Relaxed structures from a DFT study of interstitial H near the interface of SiO2 on the polar faces of GaN

They can include metastable forms and reference structures, such as a clean host or a free molecule. Learned potentials proposed many of the starting structures, and made any amorphous part.

A periodic cell (Ga79H7N75O73Si33, charge +1), relaxed in r2SCAN:
267
Lattice="11.4786 0 0 -0.4415 11.4701 0 0.483 -0.349 25.1699" pbc="T T T"
H 2.477 8.074 0.228
N 2.403 9.092 0.233
N 8.462 7.21 0.504
N 4.636 11.17 0.595
N 9.357 4.183 0.696
N 6.238 4.898 0.745
N 3.211 5.723 0.742
N 0.082 6.467 0.718
N 5.411 8.022 0.691
N 1.897 0.462 0.807
N 10.719 9.556 0.812
N 7.731 10.364 0.834
N 10.313 1.195 0.898
N 7.207 1.946 0.888
N 1.01 3.475 0.859
N 4.133 2.715 0.952
Ga 4.164 9.427 1.217
Ga 3.727 0.884 1.347
Ga 8.004 5.445 1.274
Ga 10.234 7.744 1.281
Ga 7.211 8.559 1.325
Ga 1.017 10.107 1.302
Ga 6.789 0.141 1.392
Ga 8.977 2.431 1.444
Ga 11.073 4.697 1.366
Ga 5.002 6.217 1.394
Ga 0.562 1.695 1.496
Ga 5.892 3.198 1.529
Ga 2.781 3.933 1.451
Ga 1.749 6.651 1.523
Ga 9.46 10.895 1.489
N 4.089 9.315 3.201
N 6.757 0.119 3.345
N 3.678 0.882 3.322
N 11.141 4.714 3.322
N 8.058 5.494 3.26
N 4.982 6.252 3.327
N 10.248 7.768 3.257
N 7.188 8.536 3.275
N 1.029 10.053 3.252
N 0.587 1.665 3.412
N 8.953 2.431 3.39
N 5.869 3.188 3.439
N 2.769 3.963 3.376
N 1.88 6.997 3.353
N 9.424 10.838 3.41
Ga 5.416 8.048 3.934
Ga 2.354 8.818 3.936
Ga 1.916 0.368 3.97
Ga 10.29 1.162 4.033
Ga 7.192 1.896 4.023
Ga 4.091 2.662 4.018
Ga 0.996 3.459 4.011
Ga 9.365 4.229 3.98
Ga 6.32 4.99 3.998
Ga 3.249 5.727 4.017
Ga 0.064 6.5 3.985
Ga 8.494 7.258 3.954
Ga 10.743 9.536 3.956
Ga 7.64 10.313 3.98
Ga 4.549 11.08 3.967
N 1.896 0.364 5.916
N 0.996 3.449 5.935
N 9.37 4.233 5.922
N 6.305 4.992 5.937
N 3.234 5.743 5.932
N 0.116 6.505 5.919
N 8.502 7.267 5.908
N 5.424 8.04 5.897
N 2.351 8.813 5.886
N 10.751 9.545 5.901
N 7.637 10.313 5.928
N 4.546 11.077 5.921
N 10.287 1.152 5.971
N 7.174 1.905 5.951
N 4.077 2.679 5.959
Ga 1.907 7.027 6.526
Ga 6.756 0.117 6.581
Ga 3.652 0.877 6.569
Ga 0.595 1.656 6.58
Ga 8.939 2.439 6.553
Ga 5.859 3.205 6.573
Ga 2.748 3.971 6.585
Ga 11.143 4.707 6.564
Ga 8.054 5.498 6.611
Ga 4.993 6.263 6.6
Ga 10.261 7.787 6.565
Ga 7.186 8.539 6.585
Ga 4.113 9.3 6.585
Ga 1.017 10.067 6.59
Ga 9.416 10.809 6.558
N 1.931 7.032 8.444
N 6.764 0.123 8.531
N 3.644 0.885 8.513
N 0.609 1.653 8.53
N 8.923 2.439 8.474
N 5.845 3.215 8.512
N 2.716 3.993 8.515
N 11.142 4.697 8.495
N 10.262 7.786 8.506
N 7.197 8.543 8.543
N 4.128 9.301 8.549
N 9.437 10.796 8.501
N 8.034 5.494 8.567
N 4.992 6.261 8.552
N 1.018 10.076 8.559
Ga 10.27 1.158 9.032
Ga 0.16 6.507 9.018
Ga 7.165 1.933 9.145
Ga 4.051 2.711 9.08
Ga 4.546 11.116 9.141
Ga 1.909 0.382 9.246
Ga 0.976 3.44 9.214
Ga 9.372 4.205 9.151
Ga 3.215 5.758 9.196
Ga 8.511 7.27 9.217
Ga 5.461 8.017 9.226
Ga 2.338 8.781 9.16
Ga 10.748 9.53 9.226
Ga 7.676 10.327 9.18
Ga 6.266 4.97 9.259
N 10.234 1.172 10.905
N 0.228 6.51 10.878
N 3.987 2.747 10.958
N 7.127 1.945 11.088
N 9.357 4.194 11.085
N 3.227 5.753 11.114
N 2.378 8.786 11.102
N 7.743 10.354 11.123
N 4.536 11.139 11.119
N 0.9 3.416 11.23
N 8.511 7.257 11.185
N 5.486 8.042 11.239
N 1.93 0.396 11.292
N 6.217 4.944 11.263
N 10.79 9.476 11.257
Ga 4.13 9.331 11.507
Ga 11.107 4.833 11.623
Ga 6.803 0.148 11.709
Ga 0.431 1.557 11.733
Ga 8.922 2.404 11.681
Ga 5.721 3.108 11.737
Ga 10.351 7.582 11.689
Ga 9.538 10.897 11.695
Ga 3.751 1.037 11.755
Ga 2.721 3.987 11.809
Ga 8.017 5.439 11.785
Ga 1.896 6.987 11.803
Ga 7.275 8.605 11.898
Ga 1.096 10.023 11.921
Ga 4.915 6.256 11.973
O 10.627 6.046 13.062
O 10.97 0.33 13.197
O 4.893 2.039 13.207
H 2.742 3.929 13.332
H 1.682 6.92 13.311
O 6.653 -0.181 13.446
O 8.935 1.979 13.442
O 8.179 5.307 13.573
O 7.423 8.922 13.688
O 1.46 9.757 13.663
O 4.807 6.378 13.794
Si 9.828 0.924 14.268
Si 9.603 5.581 14.253
Si 7.086 10.341 14.407
Si 4.973 2.431 14.809
O 8.51 11.108 14.75
O 6.065 3.648 14.866
O 3.167 8.082 14.912
Si 2.393 9.502 14.935
O 3.559 10.649 14.915
O 10.146 4.245 14.954
Si 3.938 6.676 15.126
O 3.521 2.907 15.333
O 2.829 5.485 15.328
O 9.629 6.831 15.281
O 10.583 1.679 15.48
O 5.462 1.201 15.722
O 0.989 3.499 15.665
O 6.105 10.226 15.707
Si 10.902 3.208 15.932
Si 2.5 4.017 15.925
Si 4.747 11.084 15.94
O 7.37 5.851 16.034
Si 6.781 4.322 16.161
O 1.544 9.6 16.293
Si 8.517 6.957 16.435
O 4.793 6.795 16.538
O 8.173 8.534 16.642
O 7.912 3.307 16.701
O 10.479 9.888 16.803
O 5.624 4.446 17.297
O 4.217 10.83 17.444
O 10.364 3.373 17.469
O 2.624 4.09 17.514
Si 0.469 9.626 17.468
Si 9.008 9.671 17.458
O 8.096 10.993 17.654
Si 5.269 5.937 17.853
O 9.114 6.494 17.867
Si 8.833 3.22 18.041
O 0.494 8.204 18.27
O 0.854 10.85 18.479
O 6.597 6.431 18.695
O 8.599 1.834 18.82
Si 2.73 4.878 18.9
O 4.051 5.824 18.905
Si 4.87 -0.121 18.957
Si 8.002 0.343 18.962
O 9.378 9.224 18.983
O 6.407 0.341 19.096
O 8.367 4.376 19.089
O 1.433 5.817 19.149
Si 8.136 5.983 19.056
O 3.965 1.202 19.222
Si 0.981 7.321 19.537
O 4.035 10.099 19.942
Si 1.159 -0.107 20.015
O 2.869 3.689 19.97
O 2.292 8.05 20.148
O 1.637 1.417 20.281
Si 3.113 2.126 20.256
Si 9.412 10.129 20.333
O 8.113 11.084 20.312
O 8.608 6.637 20.453
O 10.666 11.141 20.471
O 11.25 7.177 20.637
Si 2.867 9.402 20.817
O 1.651 10.45 20.963
Si 9.779 7.394 21.273
O 9.471 8.977 21.458
O 3.98 2.203 21.622
O 5.342 0.048 22.33
O 3.244 8.972 22.354
Si 4.841 1.502 22.771
O 9.684 6.781 22.808
O 5.708 8.975 23.422
O 6.068 2.255 23.538
O 4.898 4.46 23.544
O 1.135 7.711 23.532
O 9.765 2.247 23.604
O 8.365 4.454 23.635
O 11.06 4.619 23.562
O 2.307 5.078 23.569
O 6.971 6.571 23.646
Si 2.244 8.854 23.611
O 1.573 10.32 23.726
O 7.818 -0.238 23.781
O 1.105 1.301 23.763
O 4.272 6.916 23.833
O 8.318 8.636 23.826
Ga 5.63 10.727 23.759
O 9.937 10.655 23.826
O 3.695 1.099 23.923
Ga 0.75 5.948 23.9
Si 8.536 7.048 23.921
Si 9.786 3.783 24.037
Ga 6.605 4.015 23.956
Ga 10.845 0.911 24.087
Si 3.76 5.391 24.092
Si 5.739 7.569 24.086
Si 2.301 0.359 24.219
Si 8.465 10.171 24.229
H 7.662 1.563 25.032
H 1.495 3.067 25.004
H 11.129 9.32 24.965
H 4.69 2.393 25.107

A periodic cell (Ga79H7N75O73Si33, charge -1), relaxed in r2SCAN:
267
Lattice="11.4786 0 0 -0.4415 11.4701 0 0.483 -0.349 25.1699" pbc="T T T"
N 8.505 7.218 0.521
N 1.876 0.485 0.742
N 5.459 8.014 0.728
N 4.585 11.036 0.713
N 9.42 4.219 0.753
N 6.275 4.878 0.781
N 3.258 5.687 0.784
N 0.244 6.581 0.79
N 10.72 9.59 0.828
N 10.307 1.213 0.933
N 7.213 1.92 0.932
N 1.034 3.501 0.903
N 7.738 10.364 0.874
N 4.134 2.676 1
Ga 1.091 10.066 1.208
Ga 8.037 5.457 1.292
Ga 10.308 7.757 1.297
Ga 7.23 8.555 1.349
Ga 6.753 0.099 1.423
Ga 3.708 0.832 1.36
Ga 11.183 4.814 1.374
Ga 5.021 6.204 1.406
Ga 3.98 9.2 1.367
Ga 0.575 1.715 1.488
Ga 8.988 2.463 1.47
Ga 5.894 3.178 1.546
Ga 2.799 3.971 1.48
Ga 2.063 7.128 1.542
Ga 9.47 10.907 1.507
N 1.065 10.052 3.24
N 8.081 5.496 3.291
N 10.281 7.766 3.29
N 7.222 8.529 3.313
N 6.782 0.119 3.389
N 3.693 0.867 3.353
N 0.609 1.663 3.422
N 8.973 2.438 3.423
N 2.799 3.949 3.418
N 11.167 4.72 3.351
N 5.012 6.244 3.362
N 4.154 9.312 3.384
N 9.446 10.839 3.437
N 5.889 3.179 3.468
N 1.911 6.963 3.5
Ga 10.787 9.537 3.943
Ga 1.929 0.35 3.966
Ga 10.315 1.164 4.031
Ga 7.216 1.894 4.034
Ga 4.106 2.649 4.024
Ga 1.02 3.461 4.01
Ga 9.401 4.239 3.982
Ga 6.341 4.985 4.006
Ga 3.264 5.72 4.042
Ga 0.123 6.495 3.99
Ga 8.534 7.26 3.966
Ga 5.457 8.03 3.985
Ga 2.378 8.792 3.961
Ga 7.663 10.307 3.993
Ga 4.576 11.077 4.007
N 1.913 0.361 5.935
N 9.395 4.229 5.943
N 8.528 7.262 5.937
N 2.368 8.817 5.946
N 10.775 9.543 5.915
N 10.309 1.15 5.988
N 7.199 1.901 5.977
N 4.101 2.669 5.984
N 1.017 3.444 5.954
N 6.333 4.981 5.962
N 3.27 5.728 5.981
N 0.13 6.498 5.96
N 5.459 8.022 5.96
N 7.661 10.306 5.957
N 4.572 11.084 5.978
Ga 1.93 7.018 6.525
Ga 6.783 0.114 6.593
Ga 3.668 0.873 6.577
Ga 0.616 1.653 6.578
Ga 8.964 2.437 6.554
Ga 5.88 3.197 6.577
Ga 2.771 3.963 6.59
Ga 11.166 4.706 6.569
Ga 8.08 5.492 6.615
Ga 5.02 6.247 6.622
Ga 10.289 7.782 6.568
Ga 7.215 8.531 6.604
Ga 4.136 9.293 6.59
Ga 1.037 10.064 6.599
Ga 9.442 10.804 6.554
N 3.658 0.879 8.534
N 0.625 1.646 8.546
N 8.944 2.433 8.489
N 5.864 3.207 8.531
N 2.733 3.984 8.533
N 11.161 4.689 8.517
N 1.951 7.021 8.464
N 10.281 7.78 8.526
N 9.456 10.793 8.513
N 6.789 0.117 8.555
N 8.054 5.486 8.588
N 5.015 6.249 8.585
N 7.222 8.536 8.573
N 4.151 9.292 8.577
N 1.034 10.072 8.584
Ga 10.289 1.152 9.034
Ga 0.181 6.501 9.021
Ga 7.187 1.927 9.146
Ga 4.068 2.705 9.079
Ga 4.565 11.109 9.135
Ga 1.924 0.375 9.244
Ga 0.995 3.434 9.213
Ga 9.393 4.196 9.155
Ga 3.233 5.749 9.201
Ga 8.534 7.26 9.223
Ga 5.482 8.007 9.232
Ga 2.357 8.771 9.156
Ga 10.763 9.525 9.224
Ga 7.699 10.321 9.185
Ga 6.287 4.961 9.267
N 10.251 1.163 10.917
N 0.241 6.502 10.892
N 4.001 2.74 10.963
N 7.144 1.936 11.097
N 9.374 4.183 11.097
N 3.244 5.745 11.127
N 2.394 8.775 11.11
N 7.76 10.345 11.136
N 4.55 11.132 11.12
N 0.917 3.409 11.242
N 8.528 7.243 11.204
N 1.943 0.386 11.309
N 6.23 4.936 11.286
N 5.502 8.03 11.259
N 10.8 9.467 11.262
Ga 4.147 9.323 11.495
Ga 11.123 4.823 11.627
Ga 6.814 0.138 11.701
Ga 3.764 1.025 11.744
Ga 0.451 1.556 11.724
Ga 8.937 2.394 11.686
Ga 5.737 3.099 11.729
Ga 10.367 7.578 11.687
Ga 9.553 10.886 11.7
Ga 2.738 3.979 11.811
Ga 8.033 5.425 11.789
Ga 1.911 6.978 11.808
Ga 7.29 8.593 11.895
Ga 1.106 10.009 11.907
Ga 4.924 6.25 11.988
O 10.645 6.021 13.083
O 10.96 0.301 13.218
O 4.904 2.018 13.198
H 2.761 3.923 13.335
H 1.705 6.898 13.316
O 6.209 11.267 13.439
O 8.937 1.969 13.452
O 8.191 5.268 13.58
O 7.433 8.901 13.691
O 1.421 9.694 13.652
O 4.779 6.378 13.818
Si 9.818 0.903 14.273
Si 9.61 5.561 14.26
Si 7.079 10.318 14.397
Si 4.969 2.406 14.792
O 3.546 10.612 14.845
O 8.487 11.097 14.764
O 6.053 3.628 14.867
Si 2.363 9.479 14.919
O 10.148 4.24 14.995
O 3.12 8.052 14.98
Si 3.907 6.648 15.152
O 3.511 2.865 15.314
O 2.808 5.443 15.345
O 9.598 6.823 15.277
O 10.562 1.655 15.497
O 5.458 1.168 15.694
O 0.981 3.453 15.683
O 6.079 10.184 15.682
Si 2.495 3.967 15.928
Si 4.724 11.052 15.883
Si 10.891 3.179 15.953
O 7.326 5.842 16.017
Si 6.766 4.307 16.159
O 1.505 9.653 16.262
Si 8.475 6.941 16.421
O 4.753 6.75 16.573
O 8.109 8.51 16.636
O 7.913 3.309 16.697
O 10.406 9.851 16.714
O 5.614 4.405 17.301
Si 0.395 9.655 17.405
Si 8.955 9.663 17.42
O 4.161 10.807 17.373
O 10.355 3.336 17.492
O 2.65 4.008 17.513
O 8.04 10.986 17.615
O 9.076 6.467 17.845
Si 5.237 5.883 17.88
Si 8.816 3.203 18.05
O 0.455 8.236 18.211
O 0.693 10.95 18.355
O 6.567 6.39 18.706
O 8.552 1.811 18.809
Si 4.798 -0.095 18.872
Si 7.938 0.323 18.931
Si 2.678 4.819 18.894
O 4.024 5.733 18.931
O 9.355 9.243 18.939
O 6.341 0.345 19.026
O 1.369 5.774 19.019
O 3.907 1.245 19.081
O 8.358 4.361 19.097
Si 8.119 5.97 19.06
Si 0.956 7.291 19.439
Si 1.062 -0.135 19.937
O 2.357 7.935 19.945
O 3.927 10.156 19.863
O 2.747 3.64 19.982
Si 3.118 2.088 20.237
O 1.687 1.298 20.347
Si 9.362 10.138 20.302
O 8.018 11.036 20.273
O 10.998 -0.243 20.396
O 8.607 6.657 20.423
O 11.238 7.169 20.55
Si 2.785 9.325 20.652
O 1.425 10.187 20.707
Si 9.791 7.399 21.258
O 9.493 8.989 21.413
O 4.113 2.156 21.502
O 3.114 8.969 22.186
O 5.256 0.002 22.473
Si 4.858 1.519 22.788
O 9.659 6.786 22.768
O 0.922 7.852 23.332
O 5.744 8.943 23.381
Si 2.017 9.045 23.382
O 1.439 10.579 23.384
O 6.11 2.279 23.496
O 9.772 2.337 23.626
O 4.897 4.461 23.562
O 2.326 5.193 23.577
O 8.395 4.521 23.699
O 11.087 4.748 23.666
O 6.992 6.584 23.671
O 1.044 1.476 23.836
O 8.376 8.649 23.843
O 9.858 10.742 23.811
O 7.709 -0.269 23.873
O 3.615 1.296 23.876
O 4.306 6.919 23.886
Si 8.558 7.049 23.937
Ga 5.514 10.635 23.9
Ga 6.617 4.04 23.986
Ga 0.805 6.102 23.978
Ga 10.809 0.973 24.131
Si 9.83 3.865 24.101
Si 5.757 7.576 24.13
Si 2.25 0.48 24.16
Si 3.779 5.408 24.164
Si 8.422 10.189 24.266
H 1.517 3.094 25.049
N 2.737 9.046 24.953
H 11.106 9.318 24.98
H 7.665 1.535 25.075
H 2.949 8.072 25.089
H 4.653 2.372 25.153

A periodic cell (Ga79H7N75O73Si33, charge +1), relaxed in r2SCAN:
267
Lattice="11.4786 0 0 -0.4415 11.4701 0 0.483 -0.349 25.1699" pbc="T T T"
N 8.507 7.243 0.509
N 9.424 4.233 0.701
N 0.167 6.575 0.696
N 5.474 8.071 0.731
N 4.639 11.146 0.655
N 1.942 0.469 0.783
N 1.056 3.508 0.832
N 6.277 4.93 0.752
N 3.239 5.767 0.756
N 10.77 9.616 0.839
N 10.357 1.229 0.893
N 7.247 1.972 0.899
N 2.402 8.85 0.867
N 7.77 10.394 0.853
N 4.157 2.742 0.982
Ga 11.169 4.801 1.338
Ga 8.05 5.476 1.28
Ga 10.289 7.791 1.289
Ga 6.814 0.164 1.413
Ga 3.762 0.907 1.393
Ga 9.027 2.482 1.445
Ga 5.031 6.248 1.398
Ga 1.911 7.044 1.408
Ga 7.261 8.584 1.355
Ga 4.196 9.396 1.389
Ga 1.067 10.136 1.399
Ga 0.615 1.733 1.478
Ga 5.925 3.229 1.533
Ga 2.813 4.019 1.457
Ga 9.498 10.934 1.508
N 11.191 4.766 3.306
N 8.1 5.53 3.267
N 5.026 6.292 3.339
N 1.93 7.059 3.348
N 10.295 7.813 3.268
N 7.241 8.57 3.305
N 4.163 9.355 3.336
N 1.058 10.116 3.339
N 6.801 0.159 3.368
N 3.716 0.915 3.357
N 0.632 1.709 3.402
N 9.001 2.473 3.392
N 5.913 3.223 3.446
N 2.81 4.005 3.387
N 9.462 10.883 3.427
Ga 1.948 0.419 4.009
Ga 10.337 1.206 4.037
Ga 7.242 1.939 4.03
Ga 4.13 2.71 4.021
Ga 1.036 3.508 4.003
Ga 9.421 4.275 3.971
Ga 6.359 5.028 4.001
Ga 3.265 5.791 3.997
Ga 0.148 6.548 3.957
Ga 8.55 7.291 3.965
Ga 5.477 8.071 3.984
Ga 2.391 8.849 3.983
Ga 10.777 9.578 3.987
Ga 7.683 10.35 3.999
Ga 4.6 11.126 4.019
N 1.034 3.487 5.939
N 9.413 4.266 5.924
N 6.349 5.025 5.947
N 3.276 5.788 5.932
N 0.161 6.545 5.915
N 8.546 7.297 5.925
N 5.475 8.069 5.941
N 2.39 8.854 5.934
N 10.784 9.582 5.933
N 1.932 0.412 5.953
N 10.332 1.19 5.982
N 7.223 1.941 5.964
N 4.123 2.718 5.967
N 7.681 10.346 5.95
N 4.591 11.12 5.967
Ga 1.946 7.061 6.539
Ga 6.806 0.155 6.597
Ga 3.693 0.921 6.58
Ga 0.631 1.701 6.597
Ga 8.987 2.475 6.565
Ga 5.906 3.24 6.578
Ga 2.793 4.017 6.568
Ga 11.183 4.755 6.556
Ga 8.097 5.527 6.617
Ga 5.032 6.291 6.608
Ga 10.306 7.814 6.57
Ga 7.235 8.569 6.607
Ga 4.157 9.332 6.606
Ga 1.054 10.104 6.606
Ga 9.456 10.85 6.577
N 6.81 0.152 8.545
N 3.684 0.92 8.524
N 8.969 2.461 8.497
N 5.891 3.243 8.524
N 2.766 4.035 8.502
N 11.172 4.738 8.496
N 1.965 7.063 8.466
N 10.298 7.813 8.515
N 9.473 10.835 8.525
N 0.645 1.69 8.562
N 8.075 5.514 8.584
N 5.034 6.288 8.564
N 7.239 8.569 8.568
N 4.167 9.326 8.574
N 1.055 10.104 8.578
Ga 0.194 6.542 9.034
Ga 10.307 1.185 9.071
Ga 4.091 2.748 9.07
Ga 4.588 11.145 9.136
Ga 1.956 0.402 9.231
Ga 7.207 1.957 9.157
Ga 1.026 3.504 9.176
Ga 9.412 4.226 9.169
Ga 3.259 5.794 9.199
Ga 8.552 7.291 9.223
Ga 5.499 8.04 9.241
Ga 2.377 8.811 9.179
Ga 10.78 9.557 9.232
Ga 7.714 10.353 9.199
Ga 6.302 5 9.268
N 4.02 2.777 10.947
N 0.254 6.539 10.902
N 10.3 1.189 10.971
N 7.166 1.955 11.104
N 9.394 4.195 11.114
N 3.268 5.791 11.118
N 2.411 8.819 11.134
N 7.771 10.372 11.139
N 4.567 11.168 11.097
N 0.961 3.493 11.191
N 8.545 7.265 11.197
N 10.815 9.488 11.236
N 1.969 0.412 11.319
N 6.239 4.972 11.287
N 5.513 8.058 11.266
Ga 4.171 9.369 11.515
Ga 0.539 1.658 11.57
Ga 11.135 4.867 11.636
Ga 6.827 0.159 11.726
Ga 3.793 1.059 11.738
Ga 8.957 2.404 11.733
Ga 5.758 3.127 11.716
Ga 10.377 7.615 11.694
Ga 9.559 10.886 11.745
Ga 2.776 4.03 11.796
Ga 8.046 5.451 11.792
Ga 1.93 7.013 11.815
Ga 7.305 8.615 11.896
Ga 1.092 10.03 11.938
Ga 4.933 6.286 12.016
O 10.64 6.038 13.101
O 4.913 1.995 13.166
O 10.77 0.054 13.33
H 2.788 3.944 13.318
H 1.731 6.881 13.319
O 6.11 11.118 13.415
O 8.84 1.86 13.461
O 8.177 5.284 13.585
O 7.469 8.857 13.701
O 1.315 9.611 13.683
O 4.71 6.401 13.851
Si 9.699 0.794 14.323
Si 9.605 5.536 14.264
Si 7.001 10.232 14.424
Si 4.943 2.364 14.764
O 3.444 10.57 14.825
O 6.001 3.608 14.854
O 10.127 4.171 14.931
Si 2.268 9.431 14.948
O 8.298 11.093 14.929
O 3.009 8 15.08
Si 3.825 6.605 15.191
O 3.47 2.789 15.273
O 9.594 6.738 15.35
O 2.755 5.368 15.359
O 10.485 1.589 15.501
O 5.435 1.105 15.639
O 0.933 3.364 15.659
O 5.95 10.05 15.665
Si 4.651 10.998 15.829
Si 10.835 3.112 15.92
Si 2.446 3.875 15.902
O 7.25 5.831 16.034
Si 6.708 4.285 16.149
O 1.447 9.662 16.322
Si 8.427 6.9 16.44
O 4.639 6.673 16.643
O 8.118 8.488 16.622
O 7.866 3.29 16.668
O 10.379 9.962 16.822
O 5.556 4.33 17.299
O 4.093 10.811 17.337
Si 0.333 9.505 17.442
Si 8.9 9.657 17.433
O 10.3 3.303 17.464
O 2.603 3.865 17.494
O 7.922 10.921 17.653
Si 5.127 5.771 17.92
O 8.957 6.444 17.898
Si 8.762 3.163 18.02
O 0.223 7.965 17.993
O 0.806 10.484 18.699
Si 4.733 -0.082 18.811
O 8.488 1.77 18.783
O 6.44 6.292 18.775
Si 7.869 0.295 18.949
Si 2.561 4.647 18.882
O 1.245 5.606 18.996
O 3.913 5.553 18.981
O 9.302 9.219 18.959
O 6.269 0.286 19.083
O 3.859 1.252 19.061
O 8.287 4.292 19.093
Si 8.003 5.889 19.083
Si 0.778 7.126 19.263
O 2.189 7.913 19.581
O 3.752 10.169 19.79
O 2.497 3.457 19.975
Si 0.61 11.066 20.191
Si 3.075 1.984 20.281
Si 9.274 10.073 20.336
O 7.992 11.044 20.301
Si 2.813 9.085 20.443
O 8.514 6.547 20.464
O 11.162 7.136 20.49
O 1.814 0.952 20.558
O 10.546 11.075 20.574
O 1.366 9.843 21.142
Si 9.707 7.318 21.233
O 9.377 8.897 21.419
O 4.099 2.193 21.504
O 3.168 8.553 21.927
O 5.304 0.047 22.406
Si 1.801 9.029 22.683
Si 4.885 1.552 22.764
O 9.657 6.766 22.78
O 0.887 7.885 23.272
O 5.703 9.004 23.393
O 6.116 2.325 23.48
O 4.891 4.525 23.547
O 2.327 5.279 23.525
O 1.131 1.05 23.637
O 9.87 2.303 23.59
O 11.098 4.697 23.565
O 8.399 4.479 23.651
O 6.976 6.6 23.677
O 2.09 10.245 23.682
O 7.808 -0.229 23.813
O 8.332 8.653 23.833
Ga 5.612 10.73 23.835
O 9.932 10.667 23.799
O 3.686 1.274 23.896
Ga 0.747 6.078 23.899
O 4.292 7.006 23.907
Si 8.548 7.062 23.936
Si 9.838 3.836 24.048
Ga 6.612 4.089 23.962
Ga 10.868 0.915 24.101
Si 3.777 5.485 24.129
Si 5.761 7.629 24.131
Si 2.421 0.33 24.205
Si 8.47 10.187 24.25
H 7.698 1.59 25.043
H 1.564 3.133 24.978
H 2.925 8.473 25.021
H 11.195 9.367 24.991
H 4.684 2.414 25.136
